Relaxed surfaces of Hf2CuGe4 (Cmcm)

Miller indices refer to the conventional cell with roughly a = 3.7 Å, b = 32.9 Å, c = 3.7 Å. A slab's termination, or an adsorbate's site, needn't be the most stable one. Unless it was free, the lattice is the bulk crystal's, which may come from another functional.

A (010) slab (2 Cu, 8 Ge and 4 Hf atoms), relaxed in LDA:
14
Lattice="3.7117 0 0 0 3.7266 0 0 0 29.4175" pbc="T T F"
Ge 0.928 0 7.57
Hf 2.784 1.863 8.139
Ge 2.784 0 10.274
Ge 0.928 1.863 10.278
Hf 0.928 0 12.39
Ge 2.784 1.863 13.143
Cu 2.784 0 14.707
Cu 0.928 1.863 14.71
Ge 0.928 0 16.274
Hf 2.784 1.863 17.028
Ge 2.784 0 19.14
Ge 0.928 1.863 19.143
Hf 0.928 0 21.278
Ge 2.784 1.863 21.847

A (171) slab (10 Cu, 40 Ge and 20 Hf atoms), relaxed in LDA:
70
Lattice="5.2597 0 0 1.2781 18.6429 0 0 0 24.8953" pbc="T T F"
Ge 2.027 3.012 7.38
Ge 3.359 11.262 7.549
Ge 0.677 6.075 7.672
Ge 3.342 6.056 7.685
Ge 1.958 9.187 7.715
Ge 4.662 14.352 7.837
Cu 0.698 0.939 7.901
Cu 3.358 0.943 7.905
Hf 4.589 8.62 7.881
Ge 1.979 14.363 7.862
Hf 4.659 3.486 7.975
Ge 3.31 17.585 8.048
Hf 5.963 11.809 8.135
Hf 5.939 16.955 8.083
Ge 4.663 1.603 9.832
Ge 0.711 4.775 10.031
Ge 3.334 4.77 10.026
Hf 2.003 7.289 9.976
Ge 0.713 9.909 9.992
Hf 3.322 15.589 10.142
Hf 2.029 2.252 10.198
Ge 2.009 13.096 10.194
Ge 4.64 13.096 10.18
Cu 2.037 18.233 10.165
Cu 4.591 18.233 10.167
Ge 4.632 7.745 10.316
Hf 3.309 10.542 10.31
Ge 5.95 16.174 10.55
Ge 2.034 0.313 12.126
Hf 4.664 5.96 12.3
Ge 3.329 8.719 12.335
Hf 4.663 0.947 12.439
Ge 0.707 3.45 12.368
Ge 3.352 3.461 12.378
Cu 2.012 16.924 12.446
Cu 4.631 16.932 12.45
Ge 2.012 11.753 12.517
Ge 4.657 11.763 12.527
Hf 5.962 14.266 12.457
Ge 2.036 6.495 12.56
Hf 0.701 9.253 12.596
Ge 3.33 14.901 12.769
Ge 5.952 17.682 14.345
Hf 2.056 4.672 14.586
Ge 0.733 7.469 14.579
Ge 0.725 2.117 14.715
Ge 3.356 2.117 14.702
Hf 3.336 12.961 14.698
Cu 2.052 15.623 14.728
Cu 4.606 15.623 14.731
Hf 3.321 18.268 14.753
Ge 4.652 5.304 14.903
Hf 3.362 7.924 14.919
Ge 2.031 10.444 14.869
Ge 4.654 10.438 14.864
Ge 5.962 13.611 15.063
Hf 4.662 3.404 16.761
Ge 3.333 16.271 16.847
Hf 5.964 16.901 16.813
Hf 5.965 11.727 16.921
Ge 3.386 0.851 17.033
Hf 0.775 6.593 17.014
Cu 2.007 14.27 16.99
Cu 4.667 14.274 16.994
Ge 0.702 0.862 17.058
Ge 3.407 6.026 17.18
Ge 4.688 9.138 17.224
Ge 2.023 9.157 17.21
Ge 2.005 3.952 17.347
Ge 3.338 12.201 17.516

A (061) slab (8 Cu, 32 Ge and 16 Hf atoms), relaxed in LDA:
56
Lattice="3.7266 0 0 1.8633 19.668 0 0 0 26.803" pbc="T T F"
Ge 3.727 8.792 7.402
Ge 3.727 12.502 7.694
Hf 3.727 6.067 8.041
Cu 3.727 2.976 8.173
Ge 1.863 16.823 8.543
Ge 3.727 0.653 8.57
Ge 1.863 4.306 8.635
Hf 1.863 10.68 8.745
Ge 1.863 7.887 8.917
Hf 1.863 14.085 9.016
Cu 1.863 1.907 9.449
Hf 3.727 18.653 9.85
Ge 3.727 15.912 10.069
Ge 3.727 12.477 10.157
Ge 3.727 6.721 10.591
Ge 3.727 9.965 10.551
Hf 3.727 3.886 10.774
Cu 3.727 0.895 11.018
Ge 1.863 14.843 11.714
Ge 1.863 18.202 11.746
Hf 1.863 8.442 11.801
Ge 1.863 2.181 11.885
Ge 1.863 5.61 12.019
Hf 1.863 12.027 12.046
Cu 3.727 19.524 12.633
Hf 3.727 16.569 12.945
Ge 3.727 10.403 13.115
Ge 3.727 13.802 13.243
Ge 3.727 4.52 13.56
Ge 3.727 7.919 13.688
Hf 3.727 1.753 13.858
Cu 1.863 18.466 14.17
Hf 1.863 6.295 14.757
Ge 1.863 12.712 14.784
Ge 1.863 16.141 14.918
Hf 1.863 9.88 15.002
Ge 1.863 0.12 15.057
Ge 1.863 3.479 15.089
Cu 3.727 17.427 15.785
Hf 3.727 14.436 16.029
Ge 3.727 11.601 16.212
Ge 3.727 8.357 16.252
Ge 3.727 5.845 16.646
Ge 3.727 2.41 16.734
Hf 1.863 19.337 16.953
Cu 1.863 16.415 17.354
Hf 1.863 4.237 17.787
Ge 1.863 10.435 17.886
Hf 1.863 7.642 18.058
Ge 1.863 14.016 18.168
Ge 3.727 17.669 18.233
Ge 1.863 1.499 18.26
Cu 3.727 15.346 18.63
Hf 3.727 12.255 18.762
Ge 3.727 5.82 19.109
Ge 3.727 9.53 19.401

A (041) slab (8 Cu, 32 Ge and 16 Hf atoms), relaxed in LDA:
56
Lattice="3.7266 0 0 1.8633 17.8311 0 0 0 28.1098" pbc="T T F"
Ge 3.727 5.913 7.565
Ge 3.727 15.47 7.818
Ge 3.727 2.129 7.901
Cu 1.863 7.097 8.181
Ge 3.727 11.735 8.173
Hf 1.863 17.282 8.84
Hf 1.863 4.178 8.871
Hf 3.727 9.076 9.16
Hf 1.863 13.829 9.18
Ge 1.863 1.448 9.53
Ge 1.863 11.071 9.802
Cu 3.727 6.18 9.971
Ge 3.727 15.859 10.243
Ge 1.863 7.652 10.493
Ge 3.727 3.933 10.829
Ge 3.727 13.442 11.077
Ge 3.727 0.642 11.349
Cu 1.863 5.407 11.53
Ge 3.727 10.251 11.661
Hf 1.863 15.75 12.186
Hf 1.863 2.539 12.273
Hf 3.727 7.548 12.505
Hf 1.863 12.186 12.582
Ge 3.727 17.703 13.034
Cu 3.727 4.656 13.172
Ge 1.863 9.485 13.342
Ge 3.727 14.355 13.549
Ge 1.863 6.068 13.856
Ge 3.727 2.491 14.253
Ge 3.727 12.035 14.561
Ge 1.863 16.906 14.768
Cu 1.863 3.903 14.938
Ge 3.727 8.688 15.075
Hf 1.863 14.205 15.528
Hf 1.863 1.011 15.605
Hf 3.727 6.021 15.837
Hf 1.863 10.64 15.924
Ge 3.727 16.14 16.449
Cu 3.727 3.152 16.58
Ge 1.863 7.918 16.76
Ge 3.727 12.948 17.033
Ge 1.863 4.626 17.281
Ge 3.727 0.907 17.617
Ge 3.727 10.532 17.867
Cu 1.863 2.38 18.139
Ge 1.863 15.319 18.308
Ge 3.727 7.112 18.58
Hf 1.863 12.562 18.929
Hf 3.727 17.315 18.95
Hf 3.727 4.382 19.238
Hf 1.863 9.109 19.27
Cu 3.727 1.463 19.929
Ge 3.727 14.655 19.937
Ge 1.863 6.431 20.209
Ge 3.727 10.92 20.292
Ge 1.863 2.647 20.545

A (151) slab (10 Cu, 40 Ge and 20 Hf atoms), relaxed in LDA:
70
Lattice="5.2597 0 0 -1.3412 17.4947 0 0 0 27.1196" pbc="T T F"
Ge 2.036 11.005 7.698
Hf -0.625 10.345 7.76
Ge 0.686 7.883 7.872
Ge 3.341 7.865 7.872
Ge 2.019 4.847 7.956
Hf 4.65 5.385 8.487
Cu 0.693 2.872 8.73
Cu 3.358 2.872 8.734
Ge 2.026 0.912 9.1
Hf 4.658 0.303 9.216
Ge 0.673 12.339 9.319
Ge -0.651 15.207 9.282
Ge 2.019 15.22 9.3
Hf 3.304 12.686 9.834
Hf 2.038 9.404 10.016
Ge -0.559 10.007 10.286
Ge 0.708 6.943 10.36
Ge 3.337 6.94 10.361
Ge 4.66 3.774 10.567
Hf 2.029 4.464 10.842
Cu 0.764 1.834 11.134
Cu 3.302 1.829 11.133
Hf 0.694 16.71 11.442
Ge -0.614 14.265 11.774
Ge 2.028 14.262 11.779
Ge 3.327 17.356 11.765
Ge 3.318 11.159 12.035
Hf 0.706 11.777 12.213
Hf -0.613 8.414 12.453
Ge 2.029 8.963 12.659
Ge 0.716 5.937 12.847
Ge 3.357 5.934 12.849
Ge 2.039 2.806 12.994
Hf 4.668 3.475 13.24
Cu 0.731 0.839 13.558
Cu 3.356 0.843 13.561
Hf 3.338 15.702 13.88
Ge 0.707 16.37 14.126
Ge -0.611 13.242 14.271
Ge 2.03 13.239 14.273
Ge 0.717 10.214 14.461
Hf 3.359 10.763 14.666
Hf 2.04 7.4 14.907
Ge -0.573 8.018 15.085
Ge 0.718 4.914 15.341
Ge 3.36 4.912 15.345
Ge 4.678 1.82 15.355
Hf 2.051 2.467 15.678
Cu -0.556 17.348 15.987
Cu 1.981 17.342 15.985
Hf 0.717 14.713 16.278
Ge 3.345 15.403 16.553
Ge 3.305 9.169 16.834
Ge -0.592 12.237 16.758
Ge 2.038 12.234 16.759
Hf 0.707 9.772 17.104
Hf 4.702 6.491 17.286
Ge 0.727 3.957 17.82
Ge 3.397 3.97 17.838
Ge 2.073 6.837 17.801
Hf 4.689 1.38 17.903
Ge 2.061 0.77 18.019
Cu -0.612 16.305 18.386
Cu 2.052 16.305 18.39
Hf 3.355 13.792 18.633
Ge -0.595 11.312 19.248
Ge 2.059 11.294 19.248
Ge 0.727 14.33 19.164
Ge 0.709 8.171 19.422
Hf 3.37 8.832 19.36

A (170) slab (8 Cu, 32 Ge and 16 Hf atoms), relaxed in LDA:
56
Lattice="3.7117 0 0 0 20.8077 0 0 0 25.4163" pbc="T T F"
Ge 0.928 19.246 7.418
Ge 0.928 15.672 7.632
Ge 0.928 10.102 7.692
Cu 0.928 4.274 7.756
Hf 0.928 1.189 7.878
Ge 0.928 6.613 7.98
Hf 0.928 12.805 8.106
Ge 2.784 2.988 8.329
Hf 2.784 17.483 8.846
Ge 2.784 14.558 8.887
Ge 2.784 20.249 8.875
Cu 2.784 5.423 8.961
Hf 2.784 8.361 9.141
Ge 2.784 11.093 9.185
Hf 0.928 3.528 10.438
Cu 0.928 6.535 10.445
Ge 0.928 0.688 10.473
Ge 0.928 18.24 10.625
Ge 0.928 12.303 10.748
Hf 0.928 15.145 10.796
Ge 0.928 8.941 11.005
Ge 2.784 5.307 11.407
Ge 2.784 1.903 11.816
Ge 2.784 16.85 11.765
Hf 2.784 19.865 11.803
Cu 2.784 7.686 11.977
Hf 2.784 10.669 12.083
Ge 2.784 13.48 12.155
Ge 0.928 3.088 13.262
Hf 0.928 5.899 13.334
Cu 0.928 8.882 13.439
Ge 0.928 14.664 13.6
Hf 0.928 17.511 13.613
Ge 0.928 20.525 13.651
Ge 0.928 11.261 14.009
Ge 2.784 7.627 14.411
Hf 2.784 1.422 14.621
Ge 2.784 4.265 14.669
Ge 2.784 19.136 14.791
Ge 2.784 15.88 14.943
Cu 2.784 10.032 14.971
Hf 2.784 13.04 14.979
Ge 0.928 5.475 16.231
Hf 0.928 8.207 16.275
Ge 0.928 2.01 16.529
Cu 0.928 11.144 16.456
Ge 0.928 17.126 16.542
Hf 0.928 19.893 16.571
Ge 0.928 13.58 17.088
Hf 2.784 3.762 17.31
Ge 2.784 9.955 17.436
Hf 2.784 15.379 17.539
Ge 2.784 6.466 17.724
Cu 2.784 12.294 17.661
Ge 2.784 0.895 17.784
Ge 2.784 18.129 17.998

A (021) slab (6 Cu, 24 Ge and 12 Hf atoms), relaxed in LDA:
42
Lattice="3.7266 0 0 1.8633 16.6318 0 0 0 25.6827" pbc="T T F"
Ge 3.727 11.555 7.495
Ge 3.727 5.753 7.922
Hf 1.863 13.662 8.125
Ge 3.727 15.703 8.307
Cu 1.863 7.007 8.394
Hf 3.727 9.119 8.928
Ge 3.727 2.148 9.02
Ge 1.863 11.175 9.23
Hf 1.863 4.286 9.576
Ge 3.727 13.853 9.992
Cu 3.727 6.472 10.246
Hf 1.863 16.261 10.32
Ge 1.863 8.021 10.543
Ge 1.863 1.746 10.755
Ge 3.727 10.773 11.176
Ge 3.727 4.455 11.532
Hf 1.863 12.855 11.658
Cu 1.863 6.033 11.985
Ge 3.727 15.244 12.075
Hf 3.727 8.32 12.513
Ge 3.727 1.289 12.695
Ge 1.863 10.373 12.988
Hf 1.863 3.342 13.17
Ge 3.727 13.049 13.607
Cu 3.727 5.629 13.698
Hf 1.863 15.438 14.025
Ge 1.863 7.207 14.151
Ge 1.863 0.889 14.507
Ge 3.727 9.916 14.928
Ge 3.727 3.641 15.14
Cu 1.863 5.19 15.436
Hf 1.863 12.033 15.363
Ge 3.727 14.441 15.69
Hf 3.727 7.375 16.107
Ge 3.727 0.487 16.452
Ge 1.863 9.514 16.662
Hf 1.863 2.542 16.755
Cu 3.727 4.654 17.288
Ge 3.727 12.59 17.376
Hf 1.863 14.631 17.558
Ge 1.863 5.909 17.761
Ge 1.863 0.106 18.188

A (111) slab (16 Cu, 64 Ge and 32 Hf atoms), relaxed in LDA:
112
Lattice="5.2597 0 0 2.6193 32.5311 0 0 0 25.4852" pbc="T T F"
Cu 2.003 24.234 7.676
Cu 4.617 24.233 7.678
Ge 4.625 28.727 7.948
Ge 7.251 28.678 7.979
Ge 4.66 0.589 8.141
Ge 3.328 12.227 8.089
Ge 5.942 12.28 8.065
Ge 3.343 16.661 8.113
Ge 5.943 22.384 8.319
Hf 2.009 1.175 8.53
Hf 5.962 17.254 8.473
Ge 3.305 26.03 8.486
Ge 2 6.286 8.634
Hf 3.316 21.809 8.736
Hf 4.633 5.672 8.915
Ge 4.631 9.336 8.859
Ge 1.965 14.724 8.992
Hf 5.931 26.465 8.964
Ge 5.898 31.208 9.016
Hf 1.995 10.07 9.162
Hf 3.271 30.731 9.34
Hf 4.599 14.352 9.399
Ge 4.613 19.465 9.448
Ge 1.996 19.473 9.49
Ge 0.683 3.34 9.589
Ge 3.311 3.34 9.63
Cu 1.993 23.991 10.055
Cu 4.629 23.995 10.058
Cu 0.702 7.73 10.177
Cu 3.303 7.73 10.168
Ge 4.62 28.438 10.495
Ge 7.26 28.438 10.524
Ge 3.325 12.076 10.64
Ge 5.939 12.073 10.613
Hf 4.649 1.042 10.938
Ge 5.988 16.527 10.926
Hf 3.333 17.237 10.889
Ge 2.042 0.354 10.96
Hf 5.939 21.536 11.092
Ge 3.309 22.293 11.253
Hf 1.998 5.322 11.363
Ge 4.628 6.068 11.471
Ge 5.942 25.494 11.463
Hf 3.312 26.194 11.476
Ge 2.002 9.166 11.695
Hf 4.631 9.881 11.721
Hf 1.993 14.14 11.938
Hf 5.935 30.447 11.893
Ge 4.601 14.732 12.026
Ge 3.285 31.027 11.993
Ge 1.983 19.318 12.172
Ge 4.621 19.333 12.166
Ge 0.677 3.084 12.311
Ge 3.314 3.075 12.313
Cu 1.968 23.765 12.616
Cu 4.654 23.764 12.614
Cu 0.714 7.491 12.869
Cu 3.288 7.491 12.871
Ge 4.628 28.181 13.173
Ge 7.266 28.172 13.174
Ge 3.321 11.923 13.32
Ge 5.959 11.937 13.313
Ge 4.657 0.229 13.492
Ge 3.342 16.523 13.459
Hf 5.949 17.115 13.547
Hf 2.007 0.809 13.592
Hf 3.311 21.375 13.764
Ge 5.94 22.089 13.79
Hf 4.63 5.062 14.009
Ge 2 5.761 14.023
Ge 3.314 25.187 14.014
Hf 5.944 25.934 14.122
Ge 4.633 8.962 14.232
Hf 2.003 9.719 14.393
Hf 3.293 30.214 14.547
Ge 5.9 30.901 14.525
Hf 4.609 14.018 14.597
Ge 1.954 14.728 14.56
Ge 4.617 19.179 14.845
Ge 2.003 19.183 14.872
Ge 0.682 2.818 14.962
Ge 3.322 2.818 14.99
Cu 1.981 23.526 15.308
Cu 4.639 23.526 15.318
Cu 0.689 7.264 15.431
Cu 3.313 7.261 15.427
Ge 4.631 27.915 15.855
Ge 7.26 27.916 15.896
Ge 3.329 11.791 16.037
Ge 5.946 11.783 15.996
Hf 4.671 0.524 16.145
Hf 3.343 16.904 16.087
Hf 5.947 21.185 16.323
Ge 2.044 0.048 16.469
Hf 2.011 4.79 16.521
Ge 5.977 16.531 16.493
Ge 3.311 21.919 16.626
Hf 3.309 25.584 16.57
Hf 4.626 9.447 16.749
Ge 5.942 24.97 16.851
Ge 4.637 5.226 16.999
Hf 1.98 14.002 17.013
Hf 5.933 30.08 16.955
Ge 2 8.872 17.167
Ge 3.282 30.667 17.344
Ge 4.599 14.594 17.373
Ge 2 18.976 17.42
Ge 4.614 19.029 17.397
Ge 3.317 2.529 17.538
Ge 0.691 2.577 17.506
Cu 0.679 7.021 17.809
Cu 3.325 7.022 17.808

A (101) slab (16 Cu, 64 Ge and 32 Hf atoms), relaxed in LDA:
112
Lattice="5.2597 0 0 0 32.4246 0 0 0 24.2044" pbc="T T F"
Ge 0.616 0.868 7.421
Ge 3.246 15.344 7.421
Ge 3.278 6.547 7.481
Ge 0.648 9.665 7.481
Ge 0.641 19.738 7.551
Ge 3.268 19.798 7.601
Cu 0.654 24.32 7.639
Cu 3.284 24.317 7.639
Ge 0.639 28.839 7.601
Ge 3.271 28.899 7.551
Hf 3.265 1.467 7.763
Hf 0.646 5.955 7.81
Hf 3.276 10.257 7.81
Hf 0.635 14.745 7.763
Ge 4.624 17.21 8.414
Ge 1.966 22.496 8.372
Ge 4.596 26.141 8.372
Ge 1.994 31.427 8.414
Ge 1.973 3.707 8.711
Ge 4.597 3.698 8.67
Ge 1.967 12.514 8.67
Ge 4.603 12.505 8.711
Hf 4.599 21.914 8.745
Hf 1.969 26.723 8.745
Hf 1.992 17.627 8.795
Hf 4.622 31.01 8.795
Cu 1.964 8.103 8.895
Cu 4.594 8.11 8.895
Cu 0.637 24.321 10.025
Cu 3.267 24.316 10.025
Ge 0.643 19.833 10.109
Ge 3.267 19.827 10.148
Ge 0.637 28.81 10.148
Ge 3.272 28.804 10.109
Ge 3.235 0.843 10.249
Hf 0.629 1.531 10.182
Hf 3.259 14.681 10.182
Ge 0.605 15.369 10.249
Hf 3.284 5.835 10.28
Ge 0.652 6.55 10.33
Ge 3.282 9.662 10.33
Hf 0.654 10.377 10.28
Hf 1.955 21.977 11.28
Ge 4.584 22.719 11.298
Ge 1.954 25.918 11.298
Hf 4.584 26.66 11.28
Ge 1.969 3.657 11.408
Ge 4.6 3.669 11.403
Ge 1.971 12.543 11.403
Ge 4.599 12.555 11.408
Ge 1.984 17.131 11.416
Hf 4.592 17.718 11.359
Hf 1.963 30.919 11.359
Ge 4.614 31.506 11.416
Cu 1.968 8.105 11.621
Cu 4.598 8.107 11.621
Cu 0.64 24.317 12.583
Cu 3.27 24.319 12.583
Ge 0.625 0.918 12.788
Hf 3.276 1.505 12.845
Hf 0.646 14.707 12.845
Ge 3.255 15.294 12.788
Ge 0.64 19.869 12.796
Ge 3.268 19.881 12.802
Ge 0.638 28.756 12.802
Ge 3.27 28.768 12.796
Hf 0.654 5.765 12.924
Ge 3.284 6.507 12.907
Ge 0.654 9.706 12.907
Hf 3.284 10.448 12.924
Hf 4.585 22.048 13.924
Ge 1.957 22.763 13.874
Ge 4.587 25.874 13.874
Hf 1.955 26.589 13.924
Ge 4.633 17.056 13.956
Hf 1.98 17.744 14.022
Hf 4.609 30.893 14.022
Ge 2.003 31.581 13.956
Ge 1.966 3.621 14.096
Ge 4.601 3.614 14.057
Ge 1.971 12.598 14.057
Ge 4.596 12.591 14.096
Cu 1.972 8.109 14.179
Cu 4.602 8.103 14.179
Cu 0.645 24.315 15.309
Cu 3.275 24.322 15.309
Hf 0.617 1.415 15.409
Hf 3.247 14.797 15.409
Hf 3.27 5.701 15.459
Hf 0.64 10.511 15.459
Ge 0.636 19.919 15.493
Ge 3.272 19.91 15.534
Ge 0.642 28.727 15.534
Ge 3.266 28.718 15.493
Ge 3.245 0.997 15.79
Ge 0.643 6.284 15.832
Ge 3.273 9.929 15.832
Ge 0.615 15.215 15.79
Hf 4.604 17.68 16.441
Hf 1.963 22.167 16.394
Hf 4.593 26.47 16.394
Hf 1.974 30.957 16.441
Ge 4.6 3.586 16.603
Cu 1.955 8.108 16.565
Cu 4.585 8.104 16.565
Ge 1.97 12.626 16.603
Ge 1.968 3.525 16.654
Ge 4.598 12.687 16.654
Ge 4.591 22.759 16.723
Ge 1.961 25.878 16.723
Ge 1.992 17.08 16.783
Ge 4.622 31.556 16.783

A (131) slab (8 Cu, 32 Ge and 16 Hf atoms), relaxed in LDA:
56
Lattice="5.2597 0 0 1.2992 16.6853 0 0 0 24.764" pbc="T T F"
Ge 1.993 9.227 7.54
Ge 0.633 2.991 7.718
Ge 3.264 3.092 7.733
Ge 4.676 0.065 7.956
Hf 4.619 9.745 7.992
Hf 2.008 0.718 8.422
Cu 0.679 7.373 8.544
Cu 3.31 7.377 8.546
Ge 4.567 14.812 8.694
Ge 2.004 5.416 9.041
Hf 1.949 14.274 8.978
Hf 4.634 4.869 9.347
Ge 3.284 11.798 9.318
Ge 5.93 11.788 9.339
Ge 0.691 2.443 10.201
Ge 3.326 2.443 10.198
Ge 4.624 8.526 10.264
Hf 1.991 9.316 10.395
Ge 3.306 16.076 10.744
Hf 4.617 0.065 10.835
Cu 0.756 6.704 11.05
Cu 3.237 6.699 11.051
Hf 4.618 13.529 11.321
Ge 1.979 14.047 11.55
Hf 2.007 4.236 11.828
Ge 4.631 4.966 12.038
Ge 3.312 11.147 11.977
Ge 5.923 11.131 11.97
Ge 1.991 7.989 12.726
Ge 0.698 1.824 12.794
Ge 3.31 1.808 12.787
Hf 4.615 8.719 12.936
Ge 5.942 15.594 13.214
Hf 3.303 16.111 13.443
Cu 0.606 6.25 13.714
Cu 3.384 6.256 13.713
Hf 2.004 12.89 13.929
Ge 4.615 13.564 14.02
Hf 4.631 3.639 14.369
Ge 1.998 4.429 14.5
Ge 3.296 10.512 14.566
Ge 5.931 10.512 14.563
Ge 0.692 1.166 15.425
Ge 3.338 1.157 15.446
Hf 1.988 8.086 15.417
Ge 4.617 7.538 15.723
Hf 5.972 15.366 15.786
Ge 3.354 14.828 16.07
Cu 0.683 5.582 16.22
Cu 3.312 5.578 16.218
Hf 4.614 12.236 16.342
Hf 2.003 3.21 16.772
Ge 1.946 12.89 16.808
Ge 3.358 9.863 17.031
Ge 5.989 9.964 17.046
Ge 4.629 3.728 17.224

A (150) slab (8 Cu, 32 Ge and 16 Hf atoms), relaxed in LDA:
56
Lattice="3.7117 0 0 0 18.6985 0 0 0 27.8624" pbc="T T F"
Ge 0.928 12.68 7.595
Ge 0.928 16.484 7.611
Hf 0.928 0.446 8.417
Ge 0.928 3.407 8.422
Cu 2.784 11.57 8.356
Ge 0.928 6.971 8.774
Hf 2.784 14.526 8.774
Ge 2.784 17.278 9.194
Ge 2.784 2.088 9.456
Hf 0.928 9.693 9.502
Hf 2.784 5.008 9.915
Cu 0.928 12.633 10.024
Ge 2.784 7.777 10.345
Ge 2.784 11.219 10.71
Ge 0.928 14.94 10.705
Ge 0.928 18.286 10.942
Hf 0.928 2.401 11.441
Cu 2.784 13.543 11.53
Ge 0.928 5.48 11.792
Hf 2.784 16.482 12.005
Ge 0.928 8.731 12.109
Ge 2.784 0.545 12.504
Ge 2.784 3.916 12.712
Hf 0.928 11.502 12.696
Cu 0.928 14.467 13.101
Hf 2.784 6.889 13.201
Ge 2.784 9.654 13.717
Ge 2.784 13.106 13.898
Ge 0.928 16.733 13.965
Ge 0.928 1.487 14.146
Hf 0.928 4.252 14.661
Cu 2.784 15.372 14.761
Ge 0.928 7.225 15.151
Hf 2.784 18.337 15.167
Ge 0.928 10.596 15.358
Ge 2.784 2.41 15.754
Hf 0.928 13.357 15.857
Ge 2.784 5.66 16.07
Cu 0.928 16.296 16.332
Hf 2.784 8.739 16.422
Ge 2.784 11.553 16.92
Ge 2.784 14.899 17.158
Ge 0.928 18.62 17.152
Ge 0.928 3.363 17.517
Cu 2.784 17.206 17.838
Hf 0.928 6.133 17.947
Hf 2.784 1.447 18.36
Ge 0.928 9.052 18.406
Ge 0.928 12.561 18.668
Ge 2.784 4.169 19.088
Hf 0.928 15.313 19.088
Ge 2.784 7.733 19.441
Hf 2.784 10.694 19.445
Cu 0.928 18.269 19.507
Ge 2.784 13.355 20.252
Ge 2.784 17.159 20.267
